Relaxed structures: amorphous Al0.8Mg0.2O1.02N0.25 on GaN

The learned potential PET-MAD made the insulator by melting and quenching. DFT then relaxed each cell, the stacks only partly.

A cell of the glass alone (Al44Mg11N14O56), relaxed in r2SCAN:
125
Lattice="11.0681 0.2808 -0.0345 0.2808 11.2285 -0.233 -0.0345 -0.233 11.642" pbc="T T T"
O 9.777 10.456 -0.173
O 6.07 4.924 -0.097
O 4.861 2.369 -0.038
Al 4.921 10.169 0.057
Mg 7.913 9.717 0.208
O 6.095 8.995 0.415
O 10.531 6.396 0.492
Al 6.568 2.24 0.623
O 7.396 0.627 0.657
Al 3.507 1.516 0.722
Al 0.825 1.187 0.952
Al 0.887 6.981 1.136
O 11.278 8.952 1.078
O 4.554 0.264 1.447
O 8.118 7.811 1.351
O 8.464 4.912 1.452
Al 10.347 10.351 1.532
O 3.858 4.649 1.552
Al 5.608 4.83 1.585
Al 9.248 6.513 1.635
O 2.697 7.658 1.627
Al 2.236 3.978 1.696
Al 6.409 7.996 1.84
N 2.186 2.087 1.905
O 11.034 0.517 2.222
O 1.438 5.582 2.199
N 6.432 3.223 2.271
N 5.673 6.458 2.449
O 9.128 9.917 2.713
Mg 3.627 6.278 2.823
Al 2.585 8.975 2.916
Al 5.158 11.059 2.933
Al 7.903 4.079 2.963
O 3.245 10.634 3.088
O 10.163 6.7 3.189
N 5.984 9.317 3.171
O 6.672 0.458 3.433
Al 2.641 1.245 3.5
Al 7.628 10.143 3.602
O 1.09 8.68 3.714
Al 6.267 2.1 3.798
Al 0.636 5.44 3.787
O 2.012 4.047 3.977
O 7.713 5.491 4.034
Mg 10.279 8.742 3.965
N 4.393 1.552 4.062
Mg 10.812 0.74 4.239
Al 6.002 6.048 4.192
O 3.529 8.028 4.178
O 10.495 4.523 4.336
O 7.844 2.91 4.486
O 4.418 5.284 4.508
O 1.316 1.513 4.594
Al 5.12 8.639 4.66
Al 9.284 5.944 4.829
O 10.32 10.565 4.994
Al 0.747 3.138 5.135
Al 3.276 4.253 5.315
O 9.361 7.63 5.334
O 0.961 6.231 5.39
O 6.03 7.314 5.428
Mg 1.885 7.908 5.373
O 7.612 9.743 5.379
O 4.822 9.961 5.824
Al 4.494 1.666 5.891
O 10.387 2.513 5.9
Al 8.739 3.28 6.021
O 6.12 1.13 6.144
Al 6.393 10.693 6.239
O 4.515 3.369 6.354
O 8.806 5.047 6.357
Al 8.416 8.495 6.434
N 1.844 3.919 6.531
Al 10.746 10.39 6.625
O 1.309 9.331 6.685
Mg 3.112 10.542 6.678
O 3.136 1.192 6.928
Al 1.186 5.594 7.134
Mg 6.11 6.753 7.303
O 9.414 9.554 7.476
Al 10.505 2.224 7.689
Al 2.313 2.605 7.749
O 7.858 7.431 7.72
O 10.581 0.502 7.892
N 8.85 3.029 7.937
N 2.313 6.938 7.882
O 6.763 10.272 7.883
Al 4.883 3.637 8.108
O 5.006 5.37 8.099
Al 9.198 4.896 8.162
O 10.865 5.569 8.197
Al 1.834 8.659 8.274
O 3.118 9.906 8.481
O 5.121 7.909 8.586
O 6.088 2.475 8.695
Al 8.36 10.219 8.712
N 0.843 2.251 8.825
Al 3.906 6.597 8.815
Al 5.867 9.351 9.135
Al 7.753 2.288 9.213
N 3.484 3.04 9.181
Al 8.405 7.353 9.428
O 8.397 0.561 9.579
O 0.97 9.592 9.717
Mg 0.2 0.453 9.751
Mg 4.788 1.426 9.752
N 8.499 5.532 9.807
O 7.586 8.999 9.841
O 9.991 7.935 9.856
Al 2.712 10.303 10.146
O 5.26 10.704 10.098
Al 1.959 2.576 10.215
Mg 10.812 6.124 10.184
O 3.772 6.254 10.538
Al 11.055 8.866 10.872
N 7.856 2.642 11.038
Mg 4.026 4.33 11.029
O 1.281 7.127 11.006
N 2.146 0.791 11.056
Al 7.778 4.484 11.224
Al 8.775 0.942 11.342
O 10.505 1.403 11.444
N 3.307 9.222 11.378
O 1.961 3.713 11.532
Al 2.977 7.506 11.463

A cell of the glass alone (Al44Mg11N14O56), relaxed in r2SCAN:
125
Lattice="11.5066 -0.0911 -0.0105 -0.0911 11.3699 -0.0304 -0.0105 -0.0304 11.2354" pbc="T T T"
Al 1.42 10.624 -0.023
Al 2.123 4.263 0.121
O 3.133 9.5 0.175
O 0.357 4.519 0.382
Al 0.399 7.618 0.687
O 9.12 1.783 0.756
O 4.671 1.935 0.762
O 0.291 9.44 0.762
O 4.74 7.356 1.042
O 2.392 0.494 1.112
Al 10.711 1.2 1.117
Al 5.071 3.584 1.33
Al 9.074 5.94 1.29
O 8.94 9.257 1.325
Al 5.571 0.535 1.356
N 3.444 4.447 1.374
Al 3.262 8.238 1.425
O 10.603 6.906 1.651
O 1.784 7.326 1.72
Mg 8.175 3.003 2.018
Al 11.128 4.011 1.964
Al 10.572 9.636 2.002
O 7.041 0.969 2.141
N 7.568 6.638 2.121
O 0.043 2.433 2.174
O 9.462 4.429 2.167
O 10.485 -0.033 2.328
Al 7.975 8.356 2.481
Al 5.506 7.475 2.631
O 4.657 -0.005 2.739
O 6.219 3.403 2.674
Al 2.939 0.445 2.816
O 6.398 9.13 2.808
O 3.875 8.411 3.082
Mg 2.639 4.846 3.205
O 0.501 4.913 3.21
Mg 8.791 0.384 3.262
Mg 0.458 7.091 3.264
N 11.049 8.945 3.613
O 2.17 10.439 3.58
Al 6.633 1.833 3.79
O 2.675 1.911 3.796
Al 5.6 10.373 3.766
O 8.382 2.203 3.944
Mg 0.612 1.899 4.009
Al 7.578 6.27 4
N 5.713 6.493 4.16
O 8.393 7.933 4.227
Mg 5.765 4.376 4.523
Al 0.707 10.188 4.55
O 6.78 0.134 4.603
Al 3.113 8.96 4.562
Al 9.645 9.046 4.743
O 1.791 5.952 4.773
O 8.973 10.636 4.809
O 5.452 2.417 4.911
Al 0.413 4.744 5.01
O 3.679 4.262 5.118
O 4.542 10.004 5.112
Al 3.736 2.398 5.213
O 0.323 0.363 5.303
Mg 9.127 3.398 5.309
N 7.747 4.941 5.264
N 11.313 3.007 5.482
N 1.501 8.855 5.516
Al 5.465 7.328 5.738
Al 3.062 5.795 5.935
O 11.126 5.9 6.002
N 3.737 7.511 6.069
Al 7.775 11.13 6.059
Al 0.222 7.725 6.314
O 10.141 8.435 6.305
O 3.495 1.168 6.45
Al 4.439 11.127 6.535
Al 11.236 1.405 6.579
Al 7.624 5.532 7.006
Al 2.581 8.582 7.047
N 6.681 7.275 7.053
O 6.161 0.034 7.222
Al 8.529 8.021 7.163
N 8.025 9.753 7.312
N 9.512 0.903 7.405
O 9.253 3.778 7.357
Al 10.324 5.203 7.447
O 3.349 10.092 7.489
O 2.571 5.361 7.568
N 9.094 6.442 7.855
N 1.156 7.758 7.896
O 0.786 1.379 8.077
Mg 2.365 0.191 8.212
Al 9.308 10.645 8.324
Al 9.072 2.414 8.472
Al 6.705 10.349 8.453
O 7.083 4.995 8.662
Al 3.794 5.017 8.766
O -0.014 5.104 8.779
Al 5.957 7.579 8.791
O 4.697 3.577 8.868
Al 1.368 6.221 8.922
O 5.413 9.305 9.125
Al 0.319 8.791 9.199
O 10.161 9.335 9.204
O 4.737 6.441 9.285
O 7.543 2.364 9.435
Al 6.307 3.676 9.543
Al 8.275 6.107 9.486
O 1.306 10.192 9.492
Al 0.449 1.882 9.719
O 10.465 2.764 9.661
O 8.015 10.811 9.661
O 7.427 7.64 9.833
O 3.558 0.328 9.859
O 2.544 5.367 10.068
Al 10.643 4.472 10.263
O 0.559 7.331 10.25
Al 4.37 10.22 10.321
O 1.973 2.628 10.495
Mg 8.609 9.065 10.571
N 9.231 5.414 10.787
Mg 7.742 0.961 10.856
O 0.15 0.661 10.982
Al 3.197 1.494 11.097
O 5.957 4.246 11.206
Mg 4.635 5.8 11.197
O 5.761 10.96 11.158

A cell of the glass alone (Al44Mg11N14O56), relaxed in r2SCAN:
125
Lattice="11.0671 0.0396 -0.0429 0.0396 10.7679 0.1529 -0.0429 0.1529 11.7254" pbc="T T T"
O 10.969 0.46 0.058
N 3.058 7.179 0.107
O 8.282 6.175 0.343
O 9.802 8.515 0.343
Al 6.458 5.516 0.399
O 4.57 5.192 0.555
N 11.059 6.181 0.624
O 2.285 1.462 0.825
N 6.913 3.779 0.813
Mg 7.893 8.45 1.091
Mg 4.921 3.289 1.207
N 4.016 9.679 1.291
Al 10.108 1.379 1.405
N 8.334 1.593 1.544
Al 3.322 6.026 1.526
O 0.11 2.808 1.612
O 2.106 4.682 1.624
Al 3.669 0.598 1.721
Al 10.623 7.647 1.708
O 6.644 9.81 1.712
O 6.512 6.705 1.785
Al 0.072 4.643 1.876
O 5.213 1.32 2.213
Al 8.211 6.119 2.194
Al 6.915 0.627 2.284
Al 7.921 3.328 2.332
Mg 5.237 8.19 2.337
Al 1.328 1.678 2.496
O 9.071 7.6 2.56
N 9.199 4.658 2.738
O 0.857 8.174 2.79
O 10.92 0.7 2.91
O 4.065 3.652 2.982
O 3.597 7.01 2.976
Mg 2.66 9.138 3.02
O 2.527 0.426 3.075
Al 2.485 4.287 3.475
O 0.616 5.02 3.569
N 7.074 2.697 3.852
O 6.189 8.09 3.943
Mg 5.011 2.325 4.031
O 1.745 2.669 3.962
O 7.615 10.818 4.051
Al 10.091 5.086 4.332
Al 0.405 7.713 4.42
O 3.771 8.958 4.63
Al 7.055 9.322 4.717
Al 8.119 1.584 4.801
O 7.018 5.362 4.764
Al 3.377 7.011 4.849
Al 10.916 10.813 4.76
O 2.811 5.276 4.929
O 10.442 9.134 4.88
O 10.166 6.743 4.951
Al 2.368 1.385 5.069
O 4.079 1.006 5.219
Al 6.387 6.871 5.171
O 9.584 0.885 5.443
Al 6.814 3.752 5.361
O 1.786 7.758 5.501
O 7.757 7.96 5.765
Al 4.368 10.096 5.813
O 10.293 4.288 5.889
N 1.341 10.841 5.865
Mg 1.348 4.336 6.029
Al 9.493 8.113 5.968
O 4.83 6.951 6.122
O 6.128 9.956 6.077
N 5.44 3.137 6.409
N 8.065 2.66 6.467
O 2.248 2.487 6.623
Al 1.847 9.206 6.632
Al 9.027 4.077 7.12
Al 9.058 0.885 7.206
O 9.056 9.583 7.227
Al 3.885 2.727 7.277
N 3.609 9.468 7.45
O 7.619 5.295 7.459
O 9.689 7.243 7.54
Al 7.189 9.683 7.508
Mg 1.055 1.002 7.639
Al 6.618 2.166 7.599
O 1.411 5.492 7.559
Al 4.668 7.89 7.705
O 0.71 9.076 7.913
N 7.395 0.563 8.033
Mg 5.724 4.659 7.982
Al 7.985 6.892 8.014
O 10.357 1.601 8.163
N 6.483 8.1 8.235
O 3.829 4.149 8.32
Mg 10.889 5.901 8.403
O 4.339 1.409 8.52
Al 10.252 8.762 8.549
Al 2.729 5.422 8.595
O 9.861 4.264 8.676
O 3.907 6.764 8.869
Al 3.553 10.606 9.008
O 6.312 3.144 9.079
O 1.955 0.53 9.483
Al 10.204 2.762 9.543
O 8.41 7.176 9.728
O 9.733 9.919 9.781
O 10.969 7.233 9.878
Mg 7.936 0.327 9.973
Al 5.128 2.221 10.047
Al 6.783 7.835 10.036
O 2.261 5.471 10.323
O 0.714 2.837 10.435
O 4.226 9.774 10.415
O 8.856 2.175 10.505
O 5.846 6.467 10.584
Al 4.042 6.298 10.722
Al 1.337 1.296 10.988
N 6.244 1.136 11.068
O 3.995 2.959 11.134
Al 9.603 6.903 11.109
O 6.906 9.176 11.087
Al 1.277 6.977 11.168
Al 10.748 9.808 11.176
O 1.274 9.054 11.299
Mg 2.251 3.804 11.46
Al 7.505 2.424 11.643
Al 3.043 9.11 11.62
Al 5.623 10.278 11.803

A cell of the glass alone (Al44Mg11N14O56), relaxed in r2SCAN:
125
Lattice="11.354 -0.1769 0.1736 -0.1769 11.6004 0.1241 0.1736 0.1241 11.3447" pbc="T T T"
Al 8.408 9.533 0.29
Mg 0.21 3.353 0.38
O 10.05 8.637 0.391
Al 8.56 0.74 0.796
O 9.919 2.014 0.823
Al 6.638 6.713 0.831
Al 3.757 8.26 0.764
O 7.168 8.395 0.86
O 7.074 10.963 0.905
O 9.502 10.955 0.858
O 5.67 1.54 1.043
O 2.344 2.166 1.148
O 4.58 4.4 1.135
O 0.204 5.329 1.156
Al 2.946 3.772 1.305
O 4.911 6.925 1.306
N 0.895 11.204 1.345
O 4.662 9.723 1.403
Al 2.83 10.704 1.513
Mg 6.177 3.492 1.636
Al 10.827 9.869 1.561
O 7.126 5.311 1.83
O 2.384 8.896 1.779
Al 6.267 9.861 2.126
Al 1.493 0.836 2.604
Al 5.006 1.009 2.646
Al 9.867 2.288 2.61
Al 4.096 5.702 2.551
O 8.721 0.866 2.743
O 0.264 2.561 2.685
O 9.523 6.513 2.693
N 3.338 0.29 2.84
N 2.533 4.645 2.791
Al 11.145 5.976 2.776
O 8.733 3.535 3.131
Al 8.299 5.315 3.138
O 7.595 9.384 3.217
O 10.148 9.704 3.206
O 5.687 2.566 3.413
Al 2.291 8.26 3.409
O 5.909 11.31 3.362
O 0.776 7.327 3.538
O 3.7 7.247 3.564
Al 8.699 10.747 3.566
Al 1.172 3.837 3.674
Mg 8.877 7.936 3.917
O 5.017 5.184 4.039
Mg 7.575 2.197 4.198
O 11.273 4.895 4.205
N 0.881 0.209 4.321
O 7.873 6.267 4.589
Mg 0.067 9.823 4.625
O 1.972 9.289 4.731
Mg 2.63 11.065 4.742
Al 5.407 3.677 4.817
Al 0.88 6.246 5.015
Al 4.157 6.428 5.066
Al 6.302 11.107 5.1
N 8.187 11.06 5.289
Al 0.372 1.517 5.385
N 1.322 3.121 5.368
O 9.922 1.896 5.535
O 6.44 1.143 5.644
N 7.094 3.803 5.683
N 2.567 5.752 5.66
O 9.828 8.539 5.688
O 5.294 9.914 5.817
Al 7.011 5.731 6.034
Al 2.814 3.938 6.123
N 5.435 6.812 6.322
Al 8.971 0.706 6.445
N 4.505 3.273 6.43
Al 8.77 9.717 6.398
Mg 9.011 3.569 6.528
O 0.231 6.531 6.624
Al 6.338 2.453 6.795
Al 5.866 8.587 6.77
Al 0.6 3.299 7.128
O 0.574 1.499 7.236
O 7.503 9.005 7.306
Al 1.824 6.089 7.371
O 7.98 5.871 7.507
Mg 9.914 7.196 7.504
O 9.512 10.962 7.465
O 8.21 1.868 7.577
O 10.46 3.865 7.775
N 2.031 4.217 7.846
Al 4.557 6.825 8.048
N 2.81 7.234 8.268
Al 4.531 3.586 8.358
O 6.11 2.736 8.549
O 5.349 8.365 8.487
Al 1.23 0.746 8.713
O 10.546 8.686 8.716
O 2.614 11.557 8.791
O 4.793 5.256 8.853
Al 9.925 10.261 9.017
Mg 6.71 9.594 9.133
Al 7.735 2.459 9.208
Al 10.19 4.67 9.345
Al 7.894 5.764 9.319
Al 1.952 3.668 9.577
O 8.479 3.994 9.58
N 9.596 6.364 9.591
O 3.677 2.8 9.689
O 11.125 11.224 9.748
Al 2.468 7.956 9.823
Al 3.802 10.859 9.834
O 5.577 11.128 9.814
O 8.431 9.984 9.927
O 0.347 4.655 10.043
N 1.235 2.035 10.104
Al 10.54 7.753 10.236
O 0.844 7.48 10.381
O 6.68 6.2 10.531
O 3.408 9.277 10.506
O 7.797 1.42 10.628
Mg 4.639 5.639 10.807
Al 2.89 1.666 10.857
Al 6.262 0.47 11.114
O 2.472 4.531 11.093
O 3.772 0.196 11.232
Al 1.375 5.965 11.155
O 3.059 6.931 11.232
Mg 11.429 0.561 11.321

A cell of the glass alone (Al44Mg11N14O56), relaxed in r2SCAN:
125
Lattice="11.2186 0.1297 -0.2092 0.1297 11.5074 0.0928 -0.2092 0.0928 11.3986" pbc="T T T"
O 10.306 9.246 -0.08
O 0.994 2.128 0.035
Al 6.848 6.349 0
Al 2.573 1.386 0.128
O 5.464 0.715 0.276
O 1.947 4.839 0.33
Mg 10.392 1.668 0.47
Al 5.442 2.571 0.459
O 3.671 2.781 0.482
O 9.572 3.488 0.639
N 9.098 6.544 0.689
Mg 7.235 10.827 0.711
Al 3.185 8.804 0.927
N 4.848 9.557 0.88
O 1.557 9.508 1.029
Mg 0.084 6.229 1.267
O 2.761 7.096 1.319
Al 3 3.994 1.533
Al 4.682 11.221 1.623
O 2.967 0.567 1.683
O 6.42 6.378 1.715
Al 11.205 9.479 1.671
N 6.267 3.331 1.777
O 7.971 0.725 1.887
Mg 6.01 8.298 2.107
N 7.951 9.315 2.212
Al 10.112 3.669 2.319
Al 9.052 7.566 2.3
O 10.979 2.159 2.425
O 4.115 5.063 2.355
N 10.956 7.873 2.447
N 10.631 11.021 2.36
Al 7.45 2.244 2.564
Al 5.903 4.919 2.603
N 11.158 5.054 2.736
Al 8.89 10.853 2.781
O 2.282 3.1 2.881
Al 3.291 6.53 2.894
O 5.434 11.571 3.118
O 8.644 3.417 3.196
Al 2.75 1.403 3.301
O 4.321 7.908 3.251
Al -0.045 0.616 3.622
Al 1.264 4.157 3.925
Al 0.176 6.508 3.945
N 8.363 7.255 3.929
Al 7.846 8.952 4.143
O 1.628 0.415 4.226
N 2.101 5.913 4.171
O 6.91 2.132 4.344
Al 5.499 1.055 4.421
O 6.302 4.848 4.366
O 3.925 1.859 4.545
Al 7.669 3.77 4.599
O 8.613 10.563 4.581
Al 4.712 8.315 4.893
O 6.296 9.094 4.92
O 10.373 1.084 5.037
Al 8.866 6.425 5.41
N 10.731 6.462 5.447
O 0.902 3.245 5.462
O 8.678 4.608 5.711
O 4.606 6.734 5.696
Al 2.998 6.077 5.752
Al 9.48 11.344 5.931
O 5.79 0.319 5.959
N 3.995 9.573 5.998
Mg 3.123 2.746 6.076
Mg 2.382 10.952 6.091
Mg 6.229 5.812 6.283
Al 5.754 10.123 6.332
Al 0.246 1.812 6.41
Mg 10.537 4.479 6.351
O 10.798 10.331 6.435
O 7.782 6.907 6.693
O 2.889 4.638 6.756
O 2.214 7.311 6.782
Al 0.496 6.997 6.954
O 8.424 0.505 7.316
N 1.664 1.072 7.33
O 10.313 2.707 7.319
Mg 6.076 1.62 7.383
Al 3.313 8.639 7.419
O 4.201 2.323 7.704
O 6.794 9.618 7.653
O 2.237 9.894 7.926
Al 10.841 9.726 8.021
O 0.405 5.493 8.06
Mg 7.958 8.093 8.136
O 5.642 5.17 8.221
Al 9.049 1.932 8.304
O 7.511 2.875 8.273
Al 2.053 4.882 8.255
O -0.018 7.9 8.327
Al 2.693 2.032 8.541
O 4.522 7.961 8.504
O 9.177 9.794 8.676
Al 7.574 10.839 8.667
O 5.938 0.294 8.804
Al 1.809 11.258 8.898
Al 4.585 6.3 9.057
O 1.782 3.436 9.201
Al 6.515 3.971 9.226
Al 10.781 6.581 9.236
O 2.862 5.915 9.383
O 9.143 7.13 9.418
N 0.361 10.454 9.726
N 2.963 0.779 9.899
Al 4.862 1.052 9.878
O 9.605 1.198 9.869
O 5.48 2.797 10.115
Al 9.754 10.853 10.144
O 10.559 4.954 10.161
Mg 4.992 8.617 10.387
O 7.33 4.982 10.469
O 7.962 10.847 10.459
O 2.684 8.449 10.587
Al 0.773 3.788 10.671
O 4.951 6.534 10.748
O 7.002 8.107 10.678
O 0.566 7.146 10.807
Al 0.869 9.005 10.765
Al 8.79 8.064 10.887
Al 2.357 6.624 10.988
Al 8.989 5.027 11.136

A cell of the glass alone (Al44Mg11N14O56), relaxed in r2SCAN:
125
Lattice="11.0421 -0.3282 -0.1685 -0.3282 11.8978 0.1186 -0.1685 0.1186 11.2967" pbc="T T T"
N 7.4 1.354 0.085
Al 7.132 3.317 0.239
O 2.663 3.861 0.349
Mg 4.253 5.041 0.29
Al 1.862 0.766 0.433
O 7.724 7.802 0.537
O 5.371 3.39 0.673
N 10.578 3.574 0.78
O 8.412 10.778 0.814
O 3.648 1.008 0.887
O 0.421 11.298 0.886
O 3.727 6.902 1.062
Al 10.337 7.012 1.35
Al 8.266 0.406 1.489
Al 8.382 9.186 1.486
O 1.882 9.429 1.492
Al 2.294 7.734 1.608
Al 3.056 2.894 1.821
Al 9.279 4.371 1.795
O 7.699 3.574 1.967
N 1.469 1.918 2.098
Al 7.37 6.931 2.094
N 10.101 8.757 2.06
O 5.983 5.98 2.276
N 9.023 6.124 2.327
O 0.908 6.902 2.316
O 9.423 1.403 2.369
Al 10.891 2.453 2.386
Al 0.488 10.381 2.444
Al 3.89 0.323 2.52
Mg 5.854 4.07 2.496
O 3.647 4.417 2.809
O 7.276 8.63 2.798
O 4.061 1.967 3.113
Mg 4.335 6.424 3.135
O 2.077 11.364 3.136
O 4.428 10.767 3.187
O 7.766 11.418 3.251
O 3.02 7.939 3.354
O 10.672 11.169 3.442
O 9.933 3.927 3.459
Al 1.313 0.793 3.789
Al 2.831 9.747 3.806
Al 9.671 0.372 3.863
Al 10.276 8.452 3.928
O 1.027 9.22 4.045
Al 7.456 9.858 4.041
Mg 8.033 3.303 4.057
Al 9.479 5.607 4.087
Al 1.37 7.374 4.089
Al 3.996 3.405 4.231
O 0.062 2.019 4.341
N 5.808 3.588 4.529
N 10.669 6.826 4.764
O 8.955 9.206 4.783
O 7.976 5.223 4.891
Al 4.963 10.89 4.887
O 4.838 6.087 5.079
O 4.962 0.623 5.259
O 6.378 10.07 5.319
O 2.081 0.421 5.422
O 7.792 1.933 5.375
O 2.771 2.961 5.385
Al 6.071 2.053 5.531
Al 6.331 5.135 5.547
O 3.628 9.828 5.453
O 9.488 -0.093 5.571
O 2.069 6.716 5.616
Mg 0.771 3.002 5.943
Al 9.473 10.195 6.095
Al 3.483 1.495 6.205
Al 3.633 6.315 6.326
Al 0.491 6.611 6.534
O 0.248 4.896 6.696
Mg 8.908 1.328 6.831
O 0.095 10.091 6.751
N 4.992 2.36 7.002
Al 1.38 11.453 7.05
Al 3.966 9.37 7.166
N 6.251 5.192 7.446
O 4.042 7.65 7.377
N 10.702 2.095 7.464
O 3.401 4.967 7.51
O 2.72 0.995 7.724
O 8.821 9.761 7.704
Al 4.881 3.998 7.782
Al 10.589 3.802 7.948
O 2.73 10.412 7.928
O 5.546 9.746 7.999
O 7.519 1.186 8.289
O 0.698 7.115 8.278
Al 10.544 9.896 8.307
Al 5.829 1.6 8.42
O 0.254 11.79 8.441
O 9.013 4.274 8.512
Mg 5.493 6.862 8.512
Al 7.279 9.385 8.496
Al 7.296 4.459 8.824
Mg 2.176 5.665 8.911
Al 0.028 1.392 9.047
O 7.258 7.715 9.101
Al 2.959 11.823 9.099
O 5.867 3.241 9.26
N 4.996 0.326 9.468
O 0.557 4.587 9.625
Al 5.302 10.503 9.672
O 9.673 0.387 9.752
O 7.085 10.627 9.781
Al 7.935 0.5 9.881
O 3.984 6.285 9.871
Al 0.178 7.794 9.901
N -0.232 9.584 10.088
Mg 9.712 4.733 10.371
O 0.997 1.961 10.47
Al 8.062 6.861 10.503
O 4.439 9.234 10.457
N 7.535 5.025 10.614
O 2.085 11.463 10.553
Al 3.608 7.776 10.731
N 9.943 6.714 10.814
O 1.812 8.06 10.769
Mg 9.753 10.745 10.924
Mg 5.095 1.582 11.145
Al 1.258 10.034 11.116
Al 0.838 3.626 11.162
